Relaxed structures from a DFT study of these cases:
- Mo(CO)6 adsorbed on 4H-SiC(0001), with one OH on each top Si atom
- the reaction Mo(CO)6 → Mo(CO)5* + CO on 4H-SiC(0001), with one OH on each top Si atom

They can include metastable forms and reference structures, such as a clean host or a free molecule. Learned potentials proposed many of the starting structures, and made any amorphous part.

A slab (C53H24MoO17Si48), relaxed in r2SCAN+rVV10 with the first 36 atoms held:
143
Lattice="10.6518 0 0 -5.3259 9.2248 0 0 0 32.5" pbc="T T F"
H 0 0 6
H 5.326 0 6
H 2.663 1.538 6
H 7.989 1.538 6
H 0 3.075 6
H 5.326 3.075 6
H -2.663 4.613 6
H 2.663 4.613 6
H 0 6.15 6
H 5.326 6.15 6
H -2.663 7.688 6
H 2.663 7.688 6
C 0 0 7.098
C 5.326 0 7.098
C 2.663 1.537 7.098
C 7.989 1.537 7.098
C 0 3.075 7.098
C 5.326 3.075 7.098
C -2.663 4.612 7.098
C 2.663 4.612 7.098
C 0 6.15 7.098
C 5.326 6.15 7.098
C -2.663 7.687 7.098
C 2.663 7.687 7.098
Si 3.551 0 7.729
Si 8.877 0 7.729
Si 0.888 1.537 7.729
Si 6.214 1.537 7.729
Si -1.775 3.075 7.729
Si 3.551 3.075 7.729
Si 0.888 4.612 7.729
Si 6.213 4.612 7.729
Si -1.775 6.15 7.729
Si 3.551 6.15 7.729
Si -4.438 7.687 7.729
Si 0.888 7.687 7.729
C 3.551 0.001 9.617
C 8.878 0.001 9.617
C 0.888 1.536 9.617
C 6.214 1.536 9.616
C -1.775 3.076 9.615
C 3.55 3.075 9.617
C 0.887 4.612 9.616
C 6.213 4.611 9.616
C -1.775 6.152 9.617
C 3.551 6.151 9.616
C -4.438 7.686 9.617
C 0.888 7.687 9.616
Si 2.663 1.537 10.248
Si 7.989 1.539 10.245
Si 0 3.074 10.245
Si 5.325 3.073 10.245
Si -2.663 4.613 10.244
Si 2.663 4.614 10.245
Si 0 6.149 10.246
Si 5.325 6.148 10.245
Si -2.663 7.69 10.248
Si 2.664 7.688 10.246
Si -5.324 9.223 10.246
Si 0 9.223 10.246
C 2.662 1.539 12.134
C 7.99 1.541 12.127
C 0 3.071 12.128
C 5.325 3.07 12.127
C -2.663 4.615 12.124
C 2.663 4.617 12.127
C 0.001 6.147 12.129
C 5.325 6.146 12.127
C -2.663 7.693 12.134
C 2.665 7.691 12.129
C -5.324 9.221 12.131
C 0.001 9.221 12.128
Si 1.773 0.005 12.775
Si 7.102 0.005 12.762
Si 4.44 1.531 12.766
Si 9.764 1.531 12.762
Si 1.776 3.081 12.763
Si 7.101 3.08 12.76
Si -0.888 4.609 12.761
Si 4.438 4.605 12.762
Si -3.55 6.153 12.759
Si 1.776 6.155 12.764
Si -0.886 7.683 12.767
Si 4.44 7.683 12.763
C 7.106 3.088 14.648
C -3.546 6.158 14.645
C 1.779 0.013 14.684
C 7.107 0.014 14.652
C 4.445 1.521 14.657
C 9.77 1.522 14.653
C 1.781 3.091 14.652
C -0.883 4.601 14.651
C 4.442 4.595 14.652
C 1.782 6.165 14.657
C -0.881 7.675 14.658
C 4.448 7.675 14.657
Si 2.679 1.562 15.268
Si 7.999 1.556 15.261
Si 0.011 3.061 15.25
Si 5.34 3.057 15.265
Si -2.651 4.624 15.263
Si 2.675 4.631 15.269
Si 0.013 6.133 15.27
Si 5.34 6.126 15.253
Si -2.649 7.687 15.264
Si 2.675 7.705 15.257
Si -5.318 9.213 15.277
Si 0.014 9.207 15.273
O 8.114 1.622 16.905
O 2.795 1.65 16.912
O 0.117 2.984 16.892
O 5.461 3.004 16.91
O -2.532 4.666 16.907
O 2.794 4.694 16.913
O 0.146 6.064 16.912
O 5.465 6.066 16.898
O -2.513 7.687 16.903
O 2.813 7.788 16.909
O 0.171 9.156 16.913
O 5.288 9.103 16.955
H 4.441 8.652 17.177
H 7.303 1.912 17.349
H 2.024 2.054 17.34
H -0.707 2.706 17.322
H 4.686 5.7 17.346
H 4.663 2.682 17.355
H 7.296 4.906 17.358
H 1.997 5.023 17.358
H -0.661 5.783 17.367
H -3.337 7.729 17.408
H 2.023 8.141 17.351
H -0.608 8.893 17.426
Mo 0.399 0.131 19.379
C -2.894 9.19 19.37
O -1.754 9.122 19.481
C 9.019 0.359 19.58
C 0.654 2.151 19.565
C 5.504 7.334 19.585
O 7.9 0.481 19.784
O 0.829 3.252 19.832
O 5.383 6.227 19.859
C 0.53 0.133 21.32
O 0.602 0.126 22.469
